Relaxed structures from a DFT study of the aqueous equilibrium [ZrF(OH)3(H2O)2] ⇌ [ZrF(OH)4(H2O)]⁻ + H⁺

They can include metastable forms and fragments. Learned potentials proposed many of the starting structures.

A dissolved species (1 F, 7 H, 5 O and 1 Zr atoms, singlet), relaxed in B3LYP-D4 in a continuum of water:
14
pbc="F F F"
Zr 0.628 -0.47 -0.325
F 1.73 -2.005 0.322
O -0.823 1.318 -0.714
O -1.078 -1.499 -0.658
O 1.732 1.023 0.47
O -0.294 -0.43 1.861
O 1.359 -0.39 -2.195
H -1.781 1.161 -0.7
H -0.124 0.331 2.439
H 1.5 1.749 1.063
H 1.037 -0.915 -2.941
H -1.987 -1.362 -0.36
H -1.224 -0.671 1.994
H -0.675 2.161 -0.256

A dissolved species (1 F, 5 H, 4 O and 1 Zr atoms, singlet), relaxed in B3LYP-D4 in a continuum of water:
11
pbc="F F F"
Zr 0.028 -0.395 -0.679
F 0.062 -1.161 -2.521
O -1.19 -1.725 0.164
O -0.788 1.334 -1.254
O 0.177 0.782 1.327
O 1.926 -0.826 -0.229
H -0.615 2.208 -0.875
H 0.548 0.328 2.102
H -2.146 -1.614 0.271
H 2.604 -0.193 0.05
H -0.605 1.264 1.643

A dissolved species (1 F, 9 H, 6 O and 1 Zr atoms, singlet), relaxed in B3LYP-D4 in a continuum of water:
17
pbc="F F F"
Zr 0.142 0.69 -0.302
F 0.493 2.61 -0.841
O 0.631 0.257 -2.224
O -0.532 0.04 1.887
O -1.794 1.409 -0.197
O 1.219 -1.466 0.076
O 1.855 1.012 0.807
O -1.371 -1.174 -0.692
H 2.125 1.926 0.971
H -2.277 -0.859 -0.536
H 2.118 -1.282 0.395
H -1.915 2.368 -0.235
H 0.072 -0.557 2.358
H 0.578 -0.641 -2.58
H -1.412 -0.364 1.956
H 1.331 -2.012 -0.719
H -1.264 -1.955 -0.125

A dissolved species (1 F, 9 H, 6 O and 1 Zr atoms, singlet), relaxed in B3LYP-D4 in a continuum of water:
17
pbc="F F F"
Zr -0.698 0.063 -0.374
F -2.024 1.348 -1.19
O 0.406 -0.392 -2.02
O -2.266 -1.216 -0.689
O -0.011 -2.074 0.516
O -1.006 0.636 1.555
O 0.326 2.272 -0.647
O 1.576 0.197 0.469
H -0.375 0.964 2.208
H 0.848 -2.112 0.966
H 1.043 2.461 -0.021
H 1.335 -0.194 -2.199
H 1.711 0.067 1.422
H -2.162 -2.172 -0.593
H -0.312 2.997 -0.556
H 2.248 -0.347 0.028
H -0.639 -2.495 1.125

A dissolved species with 12 outer waters (1 F, 31 H, 17 O and 1 Zr atoms, singlet), relaxed in B3LYP-D4 in a continuum of water:
50
pbc="F F F"
Zr 0.157 -1.321 -0.291
F 0.595 -3.298 -0.205
O -0.418 0.865 0.115
O -1.841 -1.721 -0.516
O 1.995 -0.897 0.521
O -0.5 -1.368 1.956
O 0.527 -0.908 -2.205
H -0.736 1.424 -0.647
H 0.088 -0.871 2.58
H 2.382 -1.318 1.32
H -0.148 -0.905 -2.925
H -2.477 -2.014 0.15
H -1.378 -0.945 2.057
H 0.322 1.353 0.571
O 2.876 -2.029 2.942
H 2.33 -2.836 2.796
H 2.282 -1.382 3.37
O 1.83 1.677 1.309
H 2.286 2.229 0.635
H 2.044 0.746 1.033
O -1.45 2.165 -1.981
H -2.125 1.44 -2.097
H -1.948 2.967 -1.765
O -4.818 0.85 0.002
H -4.094 0.769 0.668
H -5.061 1.788 0.009
O 2.982 2.692 -0.999
H 3.37 3.523 -1.311
H 2.314 2.42 -1.685
O -3.138 0.062 -2.066
H -2.656 -0.606 -1.503
H -3.858 0.381 -1.475
O -1.453 -0.781 -4.16
H -2.178 -0.408 -3.617
H -1.239 -0.086 -4.8
O 4.101 0.054 -0.999
H 3.361 -0.343 -0.48
H 3.868 1.004 -1.031
O 1.438 -4.288 2.196
H 0.647 -4.477 2.723
H 1.095 -3.982 1.328
O 1.205 1.716 -2.793
H 1.117 0.757 -2.577
H 0.302 2.051 -2.618
O -2.66 0.501 1.734
H -1.898 0.789 1.18
H -2.672 1.109 2.489
O 1.112 0.106 3.596
H 1.379 0.875 3.054
H 0.74 0.471 4.413

A dissolved species with 12 outer waters (1 F, 31 H, 17 O and 1 Zr atoms, singlet), relaxed in B3LYP-D4 in a continuum of water:
50
pbc="F F F"
Zr 0.856 -0.776 -0.453
F 2.613 -1.72 -0.494
O -1.182 0.194 -0.253
O -0.37 -2.469 -0.427
O 1.495 1.04 0.281
O 1.05 -1.423 1.802
O 0.89 -0.384 -2.417
H -1.885 -0.32 0.206
H 1.875 -1.112 2.267
H 1.072 1.377 1.097
H 0.832 -1.062 -3.132
H -0.016 -3.225 0.082
H 0.275 -1.145 2.367
H -1.332 1.166 -0.087
O 0.933 -4.179 1.493
H 0.327 -4.563 2.145
H 1.036 -3.239 1.765
O 4.091 1.072 0.974
H 3.146 1.126 0.659
H 4.324 1.975 1.237
O -1.102 -0.572 3.149
H -0.929 0.371 2.923
H -1.762 -0.893 2.501
O 0.232 1.946 -3.585
H 0.445 1.064 -3.172
H -0.728 1.936 -3.715
O 0.866 3.263 -1.223
H 0.64 2.895 -2.109
H 1.197 2.476 -0.723
O -2.536 -1.774 1.021
H -1.823 -2.214 0.483
H -3.38 -2.149 0.73
O -1.416 2.81 0.196
H -0.675 3.143 -0.371
H -2.226 3.326 -0.027
O -1.359 -3.432 -2.721
H -1.024 -3.064 -1.854
H -2.229 -3.026 -2.848
O 3.353 -0.654 2.956
H 3.233 -0.177 3.791
H 3.703 0.019 2.318
O -0.187 1.946 2.446
H -0.008 2.616 3.122
H -0.72 2.398 1.748
O -3.686 4.252 -0.404
H -4.113 4.611 0.39
H -4.375 3.714 -0.826
O 0.573 -2.358 -4.324
H 0.188 -2.023 -5.148
H -0.181 -2.779 -3.837

A dissolved species with 12 outer waters (1 F, 35 H, 19 O and 1 Zr atoms, singlet), relaxed in B3LYP-D4 in a continuum of water:
56
pbc="F F F"
Zr -0.647 -0.49 -0.225
F 0.664 -1.412 1.017
O -2.414 1.206 -0.432
O -2.319 -1.545 -0.798
O 0.136 1.236 0.694
O -1.855 -0.708 1.767
O -0.052 0.342 -2.03
H -3.263 0.771 -0.602
H -1.594 -0.046 2.457
H -0.127 2.144 0.451
H -0.315 1.257 -2.245
H -2.419 -1.952 -1.686
H -2.835 -0.717 1.673
H -2.542 1.762 0.388
O 2.747 0.371 -1.743
H 2.854 0.79 -0.854
H 1.773 0.389 -1.9
O 0.341 -2.294 -1.381
H 1.322 -2.352 -1.25
H 0.213 -2.236 -2.354
O 3.065 -2.217 -1.132
H 3.038 -1.251 -1.395
H 3.493 -2.675 -1.871
O -2.63 -2.618 -3.403
H -2.518 -3.58 -3.403
H -1.779 -2.263 -3.746
O -0.578 4.012 0.169
H 0.061 4.74 0.2
H -0.789 3.864 -0.782
O 4.477 -2.542 1.229
H 4.024 -2.433 0.357
H 5.378 -2.217 1.086
O -0.677 1.231 3.227
H -0.24 1.282 2.33
H 0.018 0.882 3.831
O 1.45 0.199 4.736
H 2 -0.225 4.035
H 1.192 -0.527 5.324
O -0.219 -1.438 -3.962
H -0.134 -0.637 -3.366
H 0.429 -1.339 -4.673
O -4.39 -1.125 0.792
H -4.79 -1.952 1.099
H -3.72 -1.39 0.098
O -1.325 2.951 -2.242
H -1.919 2.372 -1.71
H -1.874 3.323 -2.949
O 2.805 1.458 0.806
H 3.012 0.732 1.433
H 1.808 1.426 0.778
O -2.573 2.85 1.704
H -1.896 3.433 1.294
H -2.091 2.392 2.419
O 2.775 -0.788 2.527
H 1.982 -1.033 1.999
H 3.469 -1.413 2.212

A dissolved species with 12 outer waters (1 F, 35 H, 19 O and 1 Zr atoms, singlet), relaxed in B3LYP-D4 in a continuum of water:
56
pbc="F F F"
Zr 0.356 -1.102 0.146
F 1.049 -2.212 1.723
O -1.35 0.45 -0.714
O -1.347 -2.258 -0.244
O 0.837 0.801 0.881
O -1.175 -0.714 1.973
O 0.735 -0.842 -1.9
H -2.008 -0.18 -1.048
H -1.219 0.207 2.284
H 1.673 0.838 1.381
H 0.6 0.057 -2.234
H -1.341 -2.665 -1.128
H -2.103 -1.012 1.837
H -1.872 1.075 -0.145
O 2.748 -0.977 0.03
H 3.105 -0.606 0.87
H 3.034 -0.328 -0.662
O 1.226 -3.215 -0.693
H 1.768 -3.597 0.014
H 1.83 -3.109 -1.467
O -0.931 -2.589 -3.186
H -0.336 -1.9 -2.792
H -1.662 -2.09 -3.58
O 1.906 -1.262 4.064
H 1.499 -1.654 3.257
H 1.182 -0.795 4.509
O 1.496 2.64 -0.967
H 0.793 2.613 -1.654
H 1.216 1.945 -0.309
O -5.026 0.448 0.937
H -4.54 -0.414 0.919
H -5.62 0.423 0.171
O 3.545 0.963 -1.742
H 3.395 0.676 -2.655
H 2.834 1.629 -1.561
O 2.637 -2.385 -2.91
H 2.312 -2.79 -3.728
H 1.964 -1.687 -2.678
O -0.696 2.331 -2.676
H -0.533 1.886 -3.521
H -1.013 1.623 -2.071
O -2.966 2.161 0.622
H -3.779 1.599 0.736
H -3.224 2.901 0.052
O -3.53 -1.811 1.053
H -3.864 -2.622 1.462
H -2.767 -2.083 0.444
O -0.804 2.282 2.352
H -1.622 2.338 1.813
H -0.17 1.763 1.78
O 3.289 0.374 2.366
H 4.129 0.736 2.684
H 2.9 -0.143 3.114
O 0.511 4.495 0.986
H 0.04 3.84 1.541
H 0.887 3.95 0.262

A dissolved species (1 F, 6 H, 5 O and 1 Zr atoms, charge -1, singlet), relaxed in B3LYP-D4 in a continuum of water:
13
pbc="F F F"
Zr -0.343 0.144 -0.496
F -1.576 -1.24 -1.378
O 1.068 1.335 0.444
O 1.224 -1.025 -1.213
O -0.143 -1.479 1.273
O -1.788 0.795 0.817
O -0.715 1.418 -2.045
H -0.301 2.291 -2.088
H 2.012 1.27 0.248
H -0.356 -1.197 2.177
H 2.107 -0.963 -0.826
H -1.898 0.592 1.755
H 0.709 -1.941 1.333

A dissolved species (1 F, 4 H, 4 O and 1 Zr atoms, charge -1, singlet), relaxed in B3LYP-D4 in a continuum of water:
10
pbc="F F F"
Zr 0.149 0.068 0.424
F 0.822 0.38 2.33
O 2.08 0.405 -0.167
O -0.394 -1.798 1.066
O -1.103 1.654 0.759
O -0.51 -0.229 -1.438
H -0.803 -2.403 0.43
H -1.698 1.925 0.045
H -0.824 -0.366 -2.336
H 2.281 0.364 -1.113

A dissolved species (1 F, 6 H, 5 O and 1 Zr atoms, charge -1, singlet), relaxed in B3LYP-D4 in a continuum of water:
13
pbc="F F F"
Zr 0.177 -0.614 0.32
F 0.935 -2.156 1.369
O -0.828 1.13 -0.962
O -0.732 0.249 1.985
O -1.57 -1.528 -0.225
O 1.647 0.853 0.544
O 1.21 -1.137 -1.402
H -1.399 0.839 -1.691
H -0.336 0.951 2.517
H 1.512 1.564 1.185
H 2.007 -0.703 -1.733
H -2.421 -1.209 -0.553
H -0.204 1.762 -1.354

A dissolved species (1 F, 6 H, 5 O and 1 Zr atoms, charge -1, singlet), relaxed in B3LYP-D4 in a continuum of water:
13
pbc="F F F"
Zr 0.022 -0.507 0.128
F 0.597 -1.097 -1.758
O -0.328 1.621 -0.942
O 0.261 -2.389 0.874
O -0.368 0.338 1.968
O -1.971 -0.628 -0.377
O 1.931 0.32 0.271
H -1.217 2.006 -0.878
H 0.285 2.324 -0.674
H 0.525 -3.133 0.314
H 0.288 0.788 2.517
H -2.502 -0.031 -0.92
H 2.476 0.388 -0.525

A dissolved species (1 F, 6 H, 5 O and 1 Zr atoms, charge -1, singlet), relaxed in B3LYP-D4 in a continuum of water:
13
pbc="F F F"
Zr -0.042 0.067 -0.594
F -0.77 1.94 -0.981
O 0.715 -0.298 -2.445
O 1.646 0.951 0.22
O 0.465 -1.657 0.463
O -1.097 0.666 1.514
O -1.845 -0.845 -0.982
H 1.589 0.014 -2.719
H 2.225 0.579 0.898
H 1.253 -1.648 1.022
H -0.808 0.115 2.259
H -0.962 1.582 1.805
H -2.37 -1.465 -0.461

A dissolved species (1 F, 6 H, 5 O and 1 Zr atoms, charge -1, singlet), relaxed in B3LYP-D4 in a continuum of water:
13
pbc="F F F"
Zr -0.206 0.547 -0.412
F -0.609 2.291 -1.331
O -0.758 -0.674 -1.959
O 1.783 0.521 -1.036
O 0.527 1.174 1.438
O 0.231 -1.585 0.565
O -2.055 0.493 0.528
H 1.48 1.176 1.599
H -0.557 -1.59 -2.188
H 2.52 0.837 -0.497
H 0.23 -1.586 1.536
H -2.224 0.702 1.456
H -0.363 -2.306 0.301

A dissolved species (1 F, 8 H, 6 O and 1 Zr atoms, charge -1, singlet), relaxed in B3LYP-D4 in a continuum of water:
16
pbc="F F F"
Zr 0.189 -0.44 0.352
F -1.275 -0.97 1.736
O 1.167 -1.914 1.451
O 0.814 1.204 1.436
O 0.298 1.17 -1.532
O -1.815 1.118 0.199
O -0.946 -1.473 -1.052
O 1.97 -0.668 -0.745
H -0.826 -1.33 -2
H 0.253 2.102 -1.267
H -2.392 0.673 0.842
H 2.553 -1.391 -0.478
H 0.452 2.097 1.36
H 0.623 -2.238 2.183
H -2.275 1.03 -0.651
H 1.211 1.029 -1.836

A dissolved species with 12 outer waters (1 F, 30 H, 17 O and 1 Zr atoms, charge -1, singlet), relaxed in B3LYP-D4 in a continuum of water:
49
pbc="F F F"
Zr -1.287 0.613 -0.266
F -2.953 -0.07 -1.281
O 0.443 0.957 0.868
O -0.113 -0.683 -1.472
O -1.523 -1.381 0.969
O -2.419 1.367 1.255
O -1.096 2.234 -1.469
H -0.248 2.72 -1.528
H 1.28 0.523 0.617
H -1.641 -1.192 1.935
H 0.672 -0.226 -1.839
H -2.513 0.968 2.133
H -0.722 -1.948 0.884
O 1.514 3.364 -1.506
H 1.8 4.162 -1.974
H 1.527 3.589 -0.543
O 0.597 0.755 3.494
H 1.259 0.067 3.661
H 0.535 0.816 2.489
O -3.636 -2.504 -2.117
H -3.828 -3.04 -1.333
H -3.442 -1.603 -1.766
O 1.046 3.562 1.158
H 1.489 3.598 2.031
H 0.783 2.606 1.071
O -1.835 -0.531 3.53
H -1.943 -1.138 4.277
H -0.961 -0.086 3.666
O 2.302 0.735 -2.162
H 2.073 1.662 -1.936
H 2.639 0.348 -1.329
O 0.881 -2.507 0.161
H 0.809 -3.374 -0.297
H 0.552 -1.849 -0.522
O 0.371 -4.705 -1.513
H -0.164 -4.067 -2.058
H -0.276 -5.328 -1.149
O -0.959 -2.783 -2.921
H -1.916 -2.797 -2.697
H -0.622 -1.979 -2.436
O 1.939 3.187 3.827
H 2.88 2.982 3.937
H 1.491 2.308 3.793
O -1.241 1.293 -4.065
H -1.055 0.348 -3.964
H -1.208 1.64 -3.138
O 2.832 -0.562 0.282
H 2.329 -1.408 0.323
H 3.558 -0.644 0.917

A dissolved species with 12 outer waters (1 F, 30 H, 17 O and 1 Zr atoms, charge -1, singlet), relaxed in B3LYP-D4 in a continuum of water:
49
pbc="F F F"
Zr -0.481 -0.055 -0.31
F -1.745 -1.317 -1.337
O 0.99 1.003 0.749
O 1.147 -1.087 -1.196
O -0.431 -1.84 1.161
O -1.807 0.672 1.101
O -0.801 1.347 -1.746
H -0.452 2.264 -1.691
H 1.902 0.94 0.409
H -0.471 -1.704 2.152
H 2.002 -0.614 -1.142
H -1.528 0.779 2.022
H 0.247 -2.528 0.964
O -4.051 -0.779 1.561
H -3.925 -1.594 1.025
H -3.259 -0.221 1.335
O -3.299 -1.145 4.147
H -3.635 -1.076 3.214
H -3.671 -1.97 4.493
O 1.554 -3.388 0.073
H 1.472 -2.574 -0.504
H 1.207 -4.117 -0.462
O 1.009 -1.831 -3.744
H 1.892 -2.141 -3.993
H 1.076 -1.608 -2.769
O 2.505 2.325 -2.936
H 1.852 1.779 -3.456
H 3.131 2.682 -3.583
O 0.671 3.657 1.008
H 0.791 2.668 0.95
H 1.477 3.984 1.435
O 0.466 3.877 -1.734
H 0.621 3.897 -0.761
H 1.265 3.457 -2.118
O 0.736 1.026 3.429
H 0.858 1.025 2.439
H 0.264 1.85 3.621
O 0.523 0.898 -4.095
H -0.035 1.01 -3.281
H 0.736 -0.063 -4.102
O -3.488 -2.958 -0.133
H -2.815 -2.421 -0.612
H -2.974 -3.624 0.348
O 3.323 0.713 -0.88
H 4.28 0.563 -0.869
H 3.147 1.316 -1.644
O -0.568 -1.365 3.765
H -1.532 -1.252 3.948
H -0.176 -0.459 3.751

A dissolved species with 12 outer waters (1 F, 32 H, 18 O and 1 Zr atoms, charge -1, singlet), relaxed in B3LYP-D4 in a continuum of water:
52
pbc="F F F"
Zr -1.007 0.622 -0.385
F -0.167 2.204 0.615
O -0.586 1.263 -2.263
O 0.889 -0.27 -0.187
O -1.933 0.273 1.716
O -2.938 1.392 -0.727
O -1.645 -1.351 -0.717
O 1.142 -1.633 2.105
H 0.313 1.198 -2.663
H 1.083 -1.011 -0.78
H -2.694 0.87 1.91
H -1.324 0.288 2.508
H -3.08 1.896 -1.551
H -2.605 -1.434 -0.872
H 0.442 -2.31 1.964
H 1.073 -1.083 1.275
O 3.343 -0.047 2.733
H 3.742 -0.162 3.609
H 2.671 -0.758 2.655
O -0.166 0.184 3.719
H 0.333 -0.531 3.251
H 0.382 0.981 3.54
O 1.545 2.181 2.739
H 1.024 2.189 1.907
H 2.223 1.482 2.629
O -0.035 -2.906 -2.156
H 0.292 -3.55 -1.51
H -0.666 -2.325 -1.641
O -1.042 -3.141 1.256
H -1.767 -3.109 1.897
H -1.292 -2.48 0.556
O 1.996 1.035 -3.311
H 2.454 1.217 -2.457
H 2.031 0.053 -3.398
O 2.065 -1.729 -3.427
H 1.287 -2.143 -2.971
H 2.066 -2.107 -4.319
O 2.915 1.447 -0.732
H 2.177 0.842 -0.458
H 3.721 1.022 -0.366
O 5.043 0.166 0.575
H 4.487 0.004 1.375
H 5.227 -0.714 0.214
O -4.516 -0.81 -0.984
H -4.02 0.043 -0.87
H -4.932 -0.97 -0.124
O -4.039 2.027 1.612
H -3.759 1.89 0.664
H -4.911 1.612 1.682
O -2.622 2.56 -3.398
H -1.787 2.122 -3.072
H -2.436 3.509 -3.367

A dissolved species with 12 outer waters (1 F, 32 H, 18 O and 1 Zr atoms, charge -1, singlet), relaxed in B3LYP-D4 in a continuum of water:
52
pbc="F F F"
Zr -0.321 0.62 -0.757
F 0.396 2.295 0.181
O -0.814 1.798 -2.41
O 1.391 0.332 -2.037
O -1.095 0.226 1.614
O -2.441 0.829 -0.625
O -0.701 -1.433 -1.074
O 1.408 -0.32 0.587
H -0.113 1.993 -3.056
H 1.511 -0.596 -2.317
H -1.822 0.856 1.821
H -0.459 0.29 2.374
H -2.878 1.253 -1.385
H -1.61 -1.693 -1.288
H 1.415 -0.97 1.328
H 2.323 -0.216 0.268
O 1.905 2.407 2.456
H 1.367 2.393 1.634
H 2.804 2.121 2.169
O -2.726 -2.054 2.02
H -3.228 -1.949 1.179
H -2.141 -1.265 2.01
O 1.239 -2.553 -2.524
H 0.471 -2.242 -1.969
H 1.835 -2.992 -1.9
O -0.474 -3.295 0.94
H -0.451 -2.65 0.187
H -1.311 -3.048 1.396
O 3.732 0.531 -0.865
H 2.871 0.525 -1.388
H 4.277 -0.174 -1.243
O 0.631 0.329 3.717
H 1.044 -0.522 3.471
H 1.197 1.037 3.318
O -3.766 -1.484 -0.479
H -4.704 -1.31 -0.642
H -3.316 -0.59 -0.528
O 1.663 1.961 -4.093
H 1.63 1.282 -3.355
H 1.497 1.459 -4.904
O 4.399 1.55 1.594
H 4.178 1.159 0.715
H 4.685 0.799 2.136
O -3.307 1.893 1.632
H -4.078 1.392 1.938
H -3.116 1.546 0.713
O -3.3 2.288 -3.076
H -3.556 1.641 -3.75
H -2.315 2.148 -2.941
O 1.342 -2.18 2.572
H 2.145 -2.721 2.611
H 0.686 -2.696 2.024
